Relaxed structures from a DFT study of interstitial H in amorphous Ga-Zn oxide (Ga:Zn = 1:2)

They can include metastable forms and reference structures, such as a clean host or a free molecule. Learned potentials proposed many of the starting structures, and made any amorphous part.

A periodic cell (Ga24HO84Zn48, charge -1), relaxed in HSE06:
157
Lattice="12.5606 0 0 0 12.5606 0 0 0 12.5606" pbc="T T T"
Zn 10.806 9.232 0.015
O 4.481 5.774 0.307
Zn 7.886 7.252 0.285
Zn 3.901 10.14 0.34
Zn 5.317 0.248 0.467
O 12.264 3.689 0.505
O 2.032 10.735 0.524
Ga 5.989 4.785 0.777
O 9.386 8.266 1.043
Ga 8.118 11.621 1.008
O 0.218 0.312 1.057
O 3.611 0.944 1.141
O 9.993 5.137 1.091
Zn 0.953 9.275 1.277
O 6.913 0.383 1.445
H 9.238 4.646 1.434
Ga 11.35 11.758 1.425
Zn 2.829 6.253 1.477
O 3.814 7.984 1.546
Zn 0.015 2.105 1.647
O 11.641 9.943 1.64
O 6.95 6.08 1.706
Zn 2.153 12.288 1.73
Ga 3.532 2.707 1.767
O 7.36 10.142 1.766
O 5.444 3.414 1.857
O 9.634 12.149 1.883
Zn 10.217 6.919 2.084
Zn 5.685 7.584 2.098
Zn 11.672 4.558 2.17
O 4.315 10.678 2.185
O 1.692 2.869 2.327
Zn 8.432 8.937 2.878
Ga 5.965 10.392 2.903
O 11.253 2.795 2.977
Zn 3.151 9.241 3.041
O 2.113 5.692 3.123
O 1.237 8.775 3.087
O 11.691 6.215 3.154
Zn 6.954 0.765 3.321
Zn 7.966 5.386 3.402
Zn 9.311 3.059 3.509
Zn 12.031 9.721 3.53
O 8.96 7.141 3.649
O 6.109 8.678 3.637
O 11.785 11.743 3.617
O 3.779 3.2 3.688
Ga 5.566 3.578 3.743
O 2.254 12.279 3.67
Ga 2.14 3.99 3.753
Zn 0.853 7.013 3.883
Zn 9.777 11.972 3.895
O 8.843 1.181 4.181
O 6.119 11.695 4.189
O 8.804 10.282 4.331
O 6.287 5.117 4.427
O 6.157 2.046 4.527
Zn 3.966 11.751 4.527
Ga 0.719 12.191 4.635
Zn 12.09 2.725 4.696
Zn 10.383 5.869 4.685
O 3.573 9.812 4.845
O 11.373 9.046 5.127
O 1.281 3.608 5.301
Zn 5.109 8.735 5.396
O 11.153 4.247 5.494
Zn 9.47 8.637 5.451
O 0.26 1.155 5.567
Zn 7.375 10.906 5.618
O 4.399 6.975 5.681
Zn 7.978 1.461 5.835
O 0.985 6.883 5.788
Ga 5.843 5.969 6.027
O 1.007 10.877 5.981
Zn 0.368 5.115 6.11
Zn 5.079 1.716 6.203
O 9.939 6.878 6.25
O 4.292 12.488 6.296
Zn 2.438 9.7 6.4
Ga 11.983 10.087 6.474
Zn 1.833 1.998 6.56
Zn 2.729 6.888 6.656
O 5.864 10.035 6.741
O 11.017 11.646 6.766
O 7.086 7.101 6.853
O 8.158 12.339 6.909
O 3.561 2.577 7.003
O 8.7 9.613 7.017
O 8.632 4.441 7.096
O 6.803 2.095 7.166
O 5.5 4.604 7.236
Zn 11.797 0.797 7.318
Zn 10.53 3.954 7.318
Ga 8.612 6.259 7.534
Zn 11.407 7.15 7.583
Ga 9.422 11.199 7.568
Ga 4.963 11.432 7.604
O 2.977 8.535 7.723
O 2.533 5.265 7.831
Ga 7.079 3.824 7.931
O 12.134 5.272 7.921
Zn 7.1 8.943 7.871
O 10.596 2.171 8.036
Ga 3.889 4.038 8.032
O 11.93 9.008 7.959
O 1 1.09 8.154
Zn 7.468 0.935 8.697
O 9.839 6.833 8.776
O 6.15 12.068 8.92
Ga 1.078 5.327 9.001
O 3.643 11.459 9.023
O 7.341 5.487 9.099
Zn 1.833 12.167 9.15
O 10.114 11.008 9.277
O 7.322 2.913 9.537
Zn 3.05 7.944 9.513
Ga 11.551 9.83 9.559
Zn 6.249 6.902 9.724
O 6.705 8.738 9.697
Ga 10.148 2.094 9.848
Zn 0.732 2.167 9.78
O 4.223 3.703 9.79
O 1.279 6.996 9.767
O 0.524 10.806 10.002
O 8.902 0.755 10.083
O 1.182 3.968 10.213
O 4.421 6.69 10.348
Ga 4.907 12.049 10.268
Ga 10.048 7.007 10.542
Zn 5.727 2.791 10.616
O 9.694 3.73 10.607
Ga 8.025 4.553 10.597
O 11.671 1.582 10.686
O 10.588 8.772 10.729
O 1.75 0.695 10.839
Ga 9.534 11.78 10.854
O 4.944 1.108 11.177
Zn 3.723 4.915 11.183
O 11.5 6.129 11.297
O 8.562 6.278 11.348
O 3.3 8.868 11.349
Zn 6.718 9.743 11.346
Zn 1.598 9.901 11.304
Zn 0 0.062 11.533
Ga 0.583 6.928 11.47
Zn 3.107 1.595 11.744
O 6.679 4.101 11.815
O 8.165 11.037 11.816
O 5.237 11.099 11.815
Zn 10.883 4.39 11.931
O 10.966 11.49 12.019
Ga 4.451 7.54 12.069
Zn 1.341 4.068 12.21
O 0.349 8.581 12.171
O 1.833 5.965 12.391
O 3.15 3.361 12.537
O 6.141 8.197 12.525

A periodic cell (Ga24O84Zn48), relaxed in r2SCAN:
156
Lattice="12.5606 0 0 0 12.5606 0 0 0 12.5606" pbc="T T T"
Zn 10.915 8.924 0.094
Zn 7.794 7.363 0.234
O 4.46 5.852 0.271
Zn 3.918 10.08 0.335
Zn 5.298 0.171 0.432
O 2.062 10.688 0.538
O 12.263 3.685 0.581
Ga 5.994 4.883 0.772
O 0.267 0.253 0.978
Ga 8.121 11.626 0.958
O 9.454 8.001 1.088
O 3.654 0.936 1.16
Zn 0.97 9.256 1.325
Ga 11.337 11.74 1.254
O 6.895 0.353 1.411
Zn 2.767 6.264 1.427
O 3.591 8.069 1.5
Zn 0.161 2.036 1.602
O 11.557 9.933 1.629
O 9.73 4.428 1.727
O 6.833 6.28 1.697
O 7.494 10.063 1.728
Zn 2.157 12.287 1.688
Ga 3.602 2.718 1.773
O 9.655 12.245 1.775
O 5.517 3.492 1.865
Zn 5.461 7.762 1.855
Zn 9.829 6.376 2.101
O 4.467 10.582 2.174
O 1.781 2.818 2.342
Zn 11.803 4.504 2.298
Zn 8.925 9.107 2.696
Zn 9.583 2.782 2.841
Ga 6.119 10.277 2.912
O 11.498 2.633 3.002
O 1.986 5.68 3.043
O 11.604 6.197 3.147
O 1.188 8.827 3.15
Zn 3.11 9.299 3.053
Zn 6.897 0.772 3.265
Zn 11.984 9.782 3.535
Zn 7.224 6.69 3.644
O 6.091 8.488 3.612
O 11.813 11.783 3.604
O 2.296 12.218 3.625
O 3.842 3.309 3.705
Ga 5.629 3.683 3.742
Ga 2.151 3.999 3.746
O 9.005 7.327 3.753
Zn 9.839 12.092 3.795
Zn 0.778 7.038 3.85
O 8.861 1.34 3.962
O 6.209 11.643 4.147
O 8.938 10.379 4.215
O 6.225 2.11 4.483
O 6.39 5.182 4.51
Zn 4.029 11.74 4.463
Ga 0.761 12.186 4.615
Zn 12.115 2.696 4.785
Zn 10.505 5.997 4.765
O 3.602 9.82 4.839
O 11.402 9.036 5.139
O 1.32 3.605 5.313
O 11.137 4.254 5.445
Zn 5.083 8.72 5.431
Zn 9.499 8.659 5.42
O 0.33 1.132 5.599
Zn 7.464 10.929 5.569
Zn 8.03 1.565 5.694
O 4.396 6.946 5.681
O 0.953 6.869 5.754
O 1.038 10.883 5.979
Zn 0.376 5.094 6.094
Ga 5.821 5.957 6.142
Zn 5.137 1.756 6.178
O 4.373 12.524 6.203
O 9.953 6.915 6.324
Zn 2.448 9.707 6.388
Ga 12.022 10.075 6.493
Zn 1.893 1.959 6.554
Zn 2.692 6.863 6.606
O 5.89 10.035 6.691
O 11.083 11.652 6.806
O 8.247 12.418 6.766
O 7.097 7.105 6.893
O 8.665 9.686 6.903
O 3.604 2.566 6.998
O 6.878 2.117 7.11
O 8.652 4.447 7.093
Zn 10.542 3.945 7.285
O 5.504 4.588 7.311
Zn 11.842 0.803 7.351
Ga 9.446 11.245 7.523
Ga 5.003 11.457 7.531
Ga 8.641 6.253 7.595
Zn 11.447 7.134 7.649
O 2.949 8.499 7.674
O 2.528 5.267 7.829
Zn 7.125 8.978 7.846
Ga 7.117 3.813 7.944
O 12.128 5.232 7.895
O 11.94 8.99 7.978
O 10.656 2.199 8.061
Ga 3.867 4.018 8.063
O 1.053 1.066 8.162
Zn 7.521 0.955 8.639
O 9.897 6.756 8.856
O 3.677 11.453 8.937
O 6.196 12.081 8.865
Ga 1.063 5.289 8.988
O 7.388 5.496 9.122
Zn 1.866 12.12 9.122
O 10.033 10.898 9.252
Zn 2.908 7.925 9.454
O 7.32 2.907 9.552
Zn 6.178 6.874 9.586
Ga 11.522 9.793 9.585
O 6.717 8.698 9.657
Zn 0.8 2.152 9.765
O 4.18 3.663 9.817
O 1.124 6.977 9.758
Ga 10.208 2.129 9.886
O 8.961 0.758 10.001
O 0.509 10.789 10.009
O 1.224 3.949 10.213
O 4.357 6.642 10.203
Ga 4.917 12.063 10.206
Zn 5.711 2.793 10.621
Ga 8.015 4.533 10.641
Ga 10.057 6.919 10.63
O 11.742 1.608 10.699
O 1.819 0.646 10.816
O 9.678 3.697 10.759
O 10.616 8.698 10.781
Ga 9.523 11.77 10.802
O 4.961 1.094 11.161
Zn 3.633 4.888 11.187
O 3.25 8.85 11.24
Zn 6.691 9.787 11.235
Zn 1.566 9.878 11.321
Zn 0.044 0.021 11.437
O 8.585 6.204 11.488
Ga 0.524 6.838 11.506
O 11.408 6.067 11.6
Zn 3.126 1.596 11.741
O 6.613 4.144 11.806
O 5.199 11.073 11.754
O 8.131 11.052 11.763
Ga 4.403 7.519 11.869
O 10.983 11.518 11.921
Zn 1.296 4.007 12.202
O 0.377 8.505 12.24
Zn 10.644 4.321 12.295
O 1.88 5.895 12.293
O 6.035 8.271 12.448
O 3.158 3.354 12.549
